Relaxed structures: Fm-3m BaSe(100) on R-3 Y6WO12(01-12)

6 cells of BaSe(100) on 2 of Y6WO12(01-12), with [001] along [01-1-1]; the film is strained by −1.8% and −2.9% in the plane and +1.0% along its normal. The learned potential PET-MAD placed the film on the substrate, for up to three pairs of terminations. DFT then relaxed up to 6 Å on each side of the interface, with the rest of the substrate held and the rest of the film rigid, and the same atoms of each slab alone.

The interface (36 Ba, 120 O, 36 Se, 10 W and 60 Y atoms), relaxed in r2SCAN+rVV10:
262
Lattice="6.4185 0 0 0 19.4736 0 0 0 53.76" pbc="T T F"
Y 4.757 5.492 7.323
Y 4.757 15.229 7.323
O 5.141 3.493 7.574
O 5.141 13.229 7.574
O 2.298 8.449 7.967
O 2.298 18.186 7.967
O 6.058 6.76 8.192
O 6.058 16.496 8.192
O 2.605 1.571 8.26
O 2.605 11.308 8.26
Y 0.389 2.398 8.527
Y 0.389 12.135 8.527
O 3.641 5.606 9.063
Y 1.548 6.46 9.133
O 3.641 15.343 9.063
Y 1.548 16.197 9.133
W 2.592 9.689 9.247
W 2.592 19.426 9.247
O 1.448 4.049 9.337
O 1.448 13.786 9.337
O 4.447 9.332 9.4
O 4.447 19.069 9.4
Y 3.52 3.224 9.634
Y 3.52 12.96 9.634
O 0.802 0.462 9.711
O 0.802 10.199 9.711
O 5.582 2.84 10.257
Y 4.769 7.244 10.283
O 5.582 12.577 10.257
Y 4.769 16.981 10.283
O 2.404 8.078 10.501
O 2.404 17.815 10.501
O 3.182 1.252 10.853
O 0.284 6.129 10.879
O 3.182 10.988 10.853
O 0.284 15.866 10.879
Y 5.463 0.798 11.218
Y 5.463 10.535 11.218
Y 0.582 4.056 11.563
Y 0.582 13.792 11.563
O 5.742 8.454 11.827
O 5.742 18.191 11.827
O 2.951 3.86 11.853
O 2.951 13.596 11.853
O 3.769 6.449 12.319
O 3.769 16.186 12.319
Y 1.265 7.478 12.403
Y 1.265 17.215 12.403
O 0.52 2.073 12.488
O 0.52 11.81 12.488
Y 2.526 1.447 13.091
Y 2.526 11.184 13.091
O 5.376 4.354 13.229
O 5.376 14.091 13.229
O 4.63 0.777 13.303
O 4.63 10.514 13.303
W 3.518 4.868 13.398
W 3.518 14.605 13.398
O 2.406 8.96 13.493
O 2.406 18.696 13.493
O 1.66 5.382 13.568
O 1.66 15.119 13.568
Y 4.51 8.29 13.705
Y 4.51 18.027 13.705
O 0.095 7.718 14.341
O 0.095 17.454 14.341
Y 5.769 2.277 14.399
Y 5.769 12.014 14.399
O 3.3 3.273 14.472
O 3.3 13.01 14.472
O 4.08 5.95 14.901
O 4.08 15.687 14.901
O 1.274 1.242 14.991
O 1.274 10.979 14.991
Y 0.039 5.698 15.257
Y 0.039 15.435 15.257
Y 1.545 8.907 15.608
Y 1.545 18.644 15.608
O 0.31 3.626 15.874
O 0.31 13.363 15.874
O 3.923 8.655 15.964
O 3.923 18.392 15.964
O 4.702 1.595 16.394
O 4.702 11.332 16.394
Y 2.234 2.591 16.467
O 1.489 6.888 16.524
Y 2.234 12.328 16.467
O 1.489 16.625 16.524
Y 3.493 6.315 17.161
Y 3.493 16.052 17.161
O 6.343 9.223 17.298
O 6.343 18.96 17.298
O 5.596 5.646 17.373
O 5.596 15.382 17.373
W 4.485 0 17.468
W 4.485 9.737 17.468
O 2.627 0.514 17.637
O 3.373 4.091 17.562
O 2.627 10.251 17.637
O 3.373 13.828 17.562
Y 5.477 3.422 17.774
Y 5.477 13.158 17.774
O 1.062 2.849 18.411
O 1.062 12.586 18.411
Y 0.318 7.145 18.468
O 4.267 8.141 18.541
Y 0.318 16.882 18.468
O 4.267 17.878 18.541
O 5.047 1.081 18.971
O 5.047 10.818 18.971
O 2.241 6.111 19.061
O 2.241 15.847 19.061
Y 1.006 0.83 19.327
Y 1.006 10.567 19.327
Y 2.512 4.038 19.678
Y 2.512 13.775 19.678
O 1.277 8.495 19.944
O 1.277 18.232 19.944
O 4.889 3.787 20.034
O 4.889 13.524 20.034
O 5.669 6.464 20.464
Y 3.2 7.46 20.536
O 5.669 16.201 20.464
Y 3.2 17.197 20.536
O 2.456 2.019 20.594
O 2.456 11.756 20.594
Y 4.46 1.447 21.23
Y 4.46 11.184 21.23
O 0.145 0.777 21.442
O 0.891 4.354 21.367
O 0.145 10.514 21.442
O 0.891 14.091 21.367
W 5.452 4.868 21.537
W 5.452 14.605 21.537
O 4.34 8.96 21.632
O 4.34 18.696 21.632
O 3.594 5.382 21.707
O 3.594 15.119 21.707
Y 0.025 8.29 21.844
Y 0.025 18.027 21.844
Y 1.275 2.279 22.507
O 2.034 7.699 22.476
Y 1.293 12.003 22.546
O 2.039 17.413 22.466
O 5.188 3.303 22.621
O 5.219 13.038 22.63
O 6.035 5.937 23.044
O 6.038 15.679 23.041
O 3.19 1.283 23.095
O 3.236 11.006 23.144
Y 1.975 5.682 23.362
Y 2.006 15.455 23.42
Y 3.466 18.68 23.729
Y 3.504 8.923 23.757
O 2.267 13.372 24.047
O 5.75 18.274 24.034
O 2.199 3.594 24.072
O 5.842 8.601 24.14
O 0.082 1.675 24.436
O 0.2 11.396 24.506
Y 4.101 2.509 24.673
O 3.399 6.856 24.654
Y 4.221 12.271 24.663
O 3.382 16.683 24.819
Y 5.477 16.225 25.151
O 1.66 19.006 25.161
Y 5.465 6.484 25.31
O 1.885 9.246 25.414
W 6.32 0.082 25.549
O 4.444 0.426 25.531
O 1.084 15.463 25.502
O 1.115 5.63 25.559
W 0.022 9.76 25.72
O 4.57 10.168 25.719
Y 0.909 3.321 25.826
O 5.23 4.121 25.78
Y 1.019 13.129 25.82
O 5.287 13.951 25.826
Y 2.228 7.128 26.515
Y 2.002 17.15 26.536
O 2.988 12.523 26.58
O 6.186 17.899 26.629
O 0.019 8.179 26.726
O 2.775 2.907 26.791
O 0.216 1.143 27.004
O 0.407 11.008 27.044
O 4.25 6.414 27.178
Y 4.084 4.284 27.602
Y 4.118 14.03 27.672
O 3.068 15.756 27.708
Ba 2.943 10.324 27.863
Ba 5.505 18.964 28.996
Se 2.039 5.737 29.258
Se 2.302 18.837 29.341
Ba 1.91 2.453 29.628
Se 5.852 15.47 29.599
Ba 5.424 6.606 29.65
Se 5.191 2.926 29.765
Se 5.188 9.51 30.02
Se 2.982 12.724 29.969
Ba 6.246 12.29 30.192
Ba 2.517 15.889 30.208
Se 5.552 18.986 32.876
Se 2.227 2.76 33.008
Se 5.492 6.018 33.028
Ba 2.282 6.07 32.963
Ba 5.439 2.793 33.067
Ba 2.341 19.029 33.09
Ba 5.532 9.246 33.184
Ba 2.573 12.405 33.249
Ba 5.644 15.774 33.16
Se 2.304 9.244 33.279
Se 5.777 12.555 33.265
Se 2.433 15.754 33.334
Ba 2.359 2.776 36.474
Se 5.568 2.776 36.474
Se 2.359 6.021 36.474
Ba 5.568 6.021 36.474
Ba 2.359 9.267 36.474
Se 5.568 9.267 36.474
Se 2.359 12.512 36.474
Ba 5.568 12.512 36.474
Ba 2.359 15.758 36.474
Se 5.568 15.758 36.474
Se 2.359 19.003 36.474
Ba 5.568 19.003 36.474
Se 2.359 2.776 39.81
Ba 5.568 2.776 39.81
Ba 2.359 6.021 39.81
Se 5.568 6.021 39.81
Se 2.359 9.267 39.81
Ba 5.568 9.267 39.81
Ba 2.359 12.512 39.81
Se 5.568 12.512 39.81
Se 2.359 15.758 39.81
Ba 5.568 15.758 39.81
Ba 2.359 19.003 39.81
Se 5.568 19.003 39.81
Se 5.572 2.78 43.148
Se 2.363 6.025 43.148
Se 5.572 9.271 43.148
Se 2.363 12.516 43.148
Se 5.572 15.762 43.148
Se 2.363 19.008 43.148
Ba 2.361 2.779 43.151
Ba 5.57 6.025 43.151
Ba 2.361 9.271 43.151
Ba 5.57 12.516 43.151
Ba 2.361 15.762 43.151
Ba 5.57 19.007 43.151
Se 2.364 2.779 46.432
Ba 5.571 2.778 46.414
Ba 2.362 6.024 46.414
Se 5.573 6.025 46.432
Se 2.364 9.271 46.432
Ba 5.571 9.27 46.414
Ba 2.362 12.515 46.414
Se 5.573 12.516 46.432
Se 2.364 15.762 46.432
Ba 5.571 15.761 46.414
Ba 2.362 19.006 46.414
Se 5.573 19.007 46.432

The strained slab of Fm-3m BaSe(100) alone (36 Ba and 36 Se atoms), relaxed in r2SCAN+rVV10:
72
Lattice="6.4185 0 0 0 19.4736 0 0 0 30.24" pbc="T T F"
Ba 2.365 2.787 6.847
Se 5.572 2.792 6.828
Se 2.365 6.037 6.83
Ba 5.572 6.035 6.847
Ba 2.363 9.28 6.847
Se 5.575 9.282 6.829
Se 2.365 12.527 6.829
Ba 5.573 12.525 6.845
Ba 2.363 15.771 6.847
Se 5.575 15.773 6.828
Se 2.365 19.018 6.83
Ba 5.575 19.016 6.846
Se 2.361 2.788 10.116
Ba 5.57 2.789 10.112
Ba 2.36 6.034 10.11
Se 5.57 6.035 10.116
Se 2.36 9.28 10.116
Ba 5.568 9.282 10.111
Ba 2.36 12.525 10.111
Se 5.57 12.527 10.116
Se 2.36 15.769 10.115
Ba 5.568 15.77 10.111
Ba 2.359 19.016 10.112
Se 5.57 19.017 10.116
Ba 2.359 2.786 13.454
Se 5.568 2.786 13.454
Se 2.359 6.031 13.454
Ba 5.568 6.031 13.454
Ba 2.359 9.277 13.454
Se 5.568 9.277 13.454
Se 2.359 12.522 13.454
Ba 5.568 12.522 13.454
Ba 2.359 15.768 13.454
Se 5.568 15.768 13.454
Se 2.359 19.014 13.454
Ba 5.568 19.014 13.454
Se 2.359 2.786 16.791
Ba 5.568 2.786 16.791
Ba 2.359 6.031 16.791
Se 5.568 6.031 16.791
Se 2.359 9.277 16.791
Ba 5.568 9.277 16.791
Ba 2.359 12.522 16.791
Se 5.568 12.522 16.791
Se 2.359 15.768 16.791
Ba 5.568 15.768 16.791
Ba 2.359 19.014 16.791
Se 5.568 19.014 16.791
Ba 2.361 2.789 20.131
Se 5.572 2.79 20.128
Se 2.363 6.035 20.128
Ba 5.571 6.035 20.131
Ba 2.361 9.281 20.131
Se 5.572 9.281 20.128
Se 2.363 12.526 20.128
Ba 5.571 12.526 20.131
Ba 2.361 15.772 20.131
Se 5.572 15.772 20.128
Se 2.363 19.018 20.128
Ba 5.571 19.017 20.131
Se 2.364 2.789 23.412
Ba 5.572 2.788 23.395
Ba 2.362 6.034 23.395
Se 5.574 6.035 23.412
Se 2.364 9.281 23.412
Ba 5.572 9.28 23.395
Ba 2.362 12.525 23.395
Se 5.574 12.526 23.412
Se 2.364 15.772 23.412
Ba 5.572 15.771 23.395
Ba 2.362 19.017 23.395
Se 5.574 19.017 23.412

The interface (36 Ba, 120 O, 36 Se, 10 W and 60 Y atoms), relaxed in r2SCAN+rVV10:
262
Lattice="6.4185 0 0 0 19.4736 0 0 0 53.76" pbc="T T F"
O 6.116 1.258 7.125
O 6.116 10.995 7.125
Y 6.283 9.087 7.945
Y 6.283 18.824 7.945
O 2.111 8.631 8.153
O 2.111 18.368 8.153
Y 0.535 2.374 8.635
O 6.152 7.045 8.608
Y 0.535 12.111 8.635
O 6.152 16.782 8.608
O 2.733 1.651 8.66
O 2.733 11.388 8.66
Y 1.646 6.368 9.348
Y 1.646 16.105 9.348
O 4.524 9.268 9.412
O 4.524 19.005 9.412
O 1.423 4.129 9.587
O 3.716 5.506 9.559
W 2.695 9.717 9.555
O 1.423 13.866 9.587
O 3.716 15.242 9.559
W 2.695 19.453 9.555
O 0.73 0.428 9.783
O 0.73 10.165 9.783
Y 3.487 3.418 10.008
Y 3.487 13.155 10.008
O 5.558 2.807 10.329
O 5.558 12.544 10.329
Y 4.873 7.079 10.438
Y 4.873 16.815 10.438
O 2.448 8.135 10.69
O 2.448 17.872 10.69
O 3.169 1.045 11.139
O 0.381 6.11 11.148
O 3.169 10.782 11.139
O 0.381 15.847 11.148
Y 5.491 0.79 11.437
Y 5.491 10.527 11.437
Y 0.536 4.03 11.737
Y 0.536 13.767 11.737
O 5.745 8.457 12.037
O 5.745 18.194 12.037
O 2.902 3.747 12.143
O 2.902 13.484 12.143
O 3.763 6.407 12.561
Y 1.268 7.479 12.638
O 3.763 16.144 12.561
Y 1.268 17.216 12.638
O 0.501 2.033 12.671
O 0.501 11.77 12.671
Y 2.526 1.447 13.331
Y 2.526 11.184 13.331
O 4.63 0.777 13.543
O 5.376 4.354 13.468
O 4.63 10.514 13.543
O 5.376 14.091 13.468
W 3.518 4.868 13.638
W 3.518 14.605 13.638
O 2.406 8.96 13.733
O 2.406 18.696 13.733
O 1.66 5.382 13.807
O 1.66 15.119 13.807
Y 4.51 8.29 13.945
Y 4.51 18.027 13.945
Y 5.769 2.277 14.638
O 0.095 7.718 14.581
Y 5.769 12.014 14.638
O 0.095 17.454 14.581
O 3.3 3.273 14.711
O 3.3 13.01 14.711
O 4.08 5.95 15.141
O 4.08 15.687 15.141
O 1.274 1.242 15.231
O 1.274 10.979 15.231
Y 0.039 5.698 15.497
Y 0.039 15.435 15.497
Y 1.545 8.907 15.848
Y 1.545 18.644 15.848
O 0.31 3.626 16.114
O 0.31 13.363 16.114
O 3.923 8.655 16.204
O 3.923 18.392 16.204
O 4.702 1.595 16.634
O 4.702 11.332 16.634
Y 2.234 2.591 16.706
Y 2.234 12.328 16.706
O 1.489 6.888 16.764
O 1.489 16.625 16.764
Y 3.493 6.315 17.4
Y 3.493 16.052 17.4
O 6.343 9.223 17.538
O 6.343 18.96 17.538
O 5.596 5.646 17.612
O 5.596 15.382 17.612
W 4.485 0 17.707
W 4.485 9.737 17.707
O 3.373 4.091 17.802
O 3.373 13.828 17.802
O 2.627 0.514 17.877
O 2.627 10.251 17.877
Y 5.477 3.422 18.014
Y 5.477 13.158 18.014
O 1.062 2.849 18.651
Y 0.318 7.145 18.708
O 1.062 12.586 18.651
Y 0.318 16.882 18.708
O 4.267 8.141 18.781
O 4.267 17.878 18.781
O 5.047 1.081 19.21
O 5.047 10.818 19.21
O 2.241 6.111 19.3
O 2.241 15.847 19.3
Y 1.006 0.83 19.566
Y 1.006 10.567 19.566
Y 2.512 4.038 19.917
Y 2.512 13.775 19.917
O 1.277 8.495 20.184
O 1.277 18.232 20.184
O 4.889 3.787 20.274
O 4.889 13.524 20.274
O 5.669 6.464 20.703
O 5.669 16.201 20.703
O 2.456 2.019 20.833
Y 3.2 7.46 20.776
O 2.456 11.756 20.833
Y 3.2 17.197 20.776
Y 4.46 1.447 21.47
Y 4.46 11.184 21.47
O 0.891 4.354 21.607
O 0.891 14.091 21.607
O 0.145 0.777 21.682
O 0.145 10.514 21.682
W 5.452 4.868 21.777
W 5.452 14.605 21.777
O 3.594 5.382 21.946
O 4.34 8.96 21.872
O 3.594 15.119 21.946
O 4.34 18.696 21.872
Y 0.025 8.29 22.084
Y 0.025 18.027 22.084
O 2.051 7.712 22.722
O 2.026 17.425 22.728
Y 1.245 2.278 22.77
O 5.214 3.307 22.841
Y 1.343 11.968 22.829
O 5.249 13.063 22.881
O 6.034 5.988 23.279
O 6.026 15.736 23.25
O 3.18 1.292 23.382
O 3.278 10.987 23.394
Y 1.968 5.696 23.639
Y 1.97 15.378 23.581
Y 3.545 8.89 23.971
Y 3.408 18.686 23.962
O 5.691 18.428 24.239
O 2.074 3.616 24.302
O 5.902 8.653 24.323
O 2.338 13.359 24.291
O 0.002 1.603 24.798
O 0.314 11.4 24.841
Y 4.265 12.358 24.938
Y 3.964 2.658 25.023
O 3.366 6.831 24.956
O 3.366 16.625 25.015
Y 5.412 15.99 25.379
Y 5.42 6.392 25.474
O 1.959 9.25 25.59
O 1.072 15.305 25.616
O 1.674 19.041 25.573
O 5.14 4.271 25.769
O 1.073 5.609 25.829
W 6.14 19.454 25.816
W 0.09 9.739 25.888
O 4.686 10.265 25.915
O 4.312 0.429 26.006
Y 0.748 3.439 26.081
O 5.295 13.928 26.136
Y 1.127 13.153 26.222
Y 1.889 17.029 26.616
O 6.13 17.732 26.672
Y 2.068 7.249 26.813
O 6.384 8.108 26.819
O 3.055 12.278 26.785
O 2.635 2.691 26.866
O 0.21 0.916 27.382
Y 3.132 10.221 27.432
O 0.709 10.667 27.404
Y 2.455 0.647 27.518
O 3.816 8.131 27.544
O 2.757 18.09 28.15
Ba 4.521 13.906 28.72
Se 1.351 14.147 29.054
Se 5.331 4.151 29.723
Ba 4.928 7.498 29.69
Ba 5.419 0.745 29.945
Se 1.673 7.533 29.879
Ba 2.097 4.198 30.008
Se 4.29 10.864 29.987
Ba 1.044 11.003 30.173
Se 5.226 16.956 30.24
Se 2.181 1.056 30.323
Ba 2.016 17.154 30.33
Ba 5.117 4.216 33.215
Se 4.952 7.484 33.245
Se 5.161 0.971 33.324
Se 1.905 4.256 33.293
Ba 1.742 7.486 33.266
Se 1.56 10.754 33.344
Ba 4.765 10.726 33.39
Se 4.928 13.892 33.4
Ba 1.718 13.998 33.403
Ba 5.075 17.145 33.387
Ba 1.937 0.988 33.473
Se 1.869 17.206 33.53
Se 1.783 0.977 36.69
Ba 4.992 0.977 36.69
Ba 1.783 4.223 36.69
Se 4.992 4.223 36.69
Se 1.783 7.469 36.69
Ba 4.992 7.469 36.69
Ba 1.783 10.714 36.69
Se 4.992 10.714 36.69
Se 1.783 13.96 36.69
Ba 4.992 13.96 36.69
Ba 1.783 17.205 36.69
Se 4.992 17.205 36.69
Ba 1.783 0.977 40.027
Se 4.992 0.977 40.027
Se 1.783 4.223 40.027
Ba 4.992 4.223 40.027
Ba 1.783 7.469 40.027
Se 4.992 7.469 40.027
Se 1.783 10.714 40.027
Ba 4.992 10.714 40.027
Ba 1.783 13.96 40.027
Se 4.992 13.96 40.027
Se 1.783 17.205 40.027
Ba 4.992 17.205 40.027
Se 1.787 0.981 43.364
Ba 4.994 0.981 43.367
Ba 1.785 4.227 43.367
Se 4.996 4.227 43.364
Se 1.787 7.473 43.364
Ba 4.994 7.472 43.367
Ba 1.785 10.718 43.367
Se 4.996 10.718 43.364
Se 1.787 13.964 43.364
Ba 4.994 13.964 43.367
Ba 1.785 17.209 43.367
Se 4.996 17.209 43.364
Ba 1.786 0.98 46.631
Se 4.997 0.981 46.648
Se 1.788 4.227 46.648
Ba 4.995 4.226 46.631
Ba 1.786 7.472 46.631
Se 4.997 7.472 46.648
Se 1.788 10.718 46.648
Ba 4.995 10.717 46.631
Ba 1.786 13.963 46.631
Se 4.997 13.964 46.648
Se 1.788 17.209 46.648
Ba 4.995 17.208 46.631
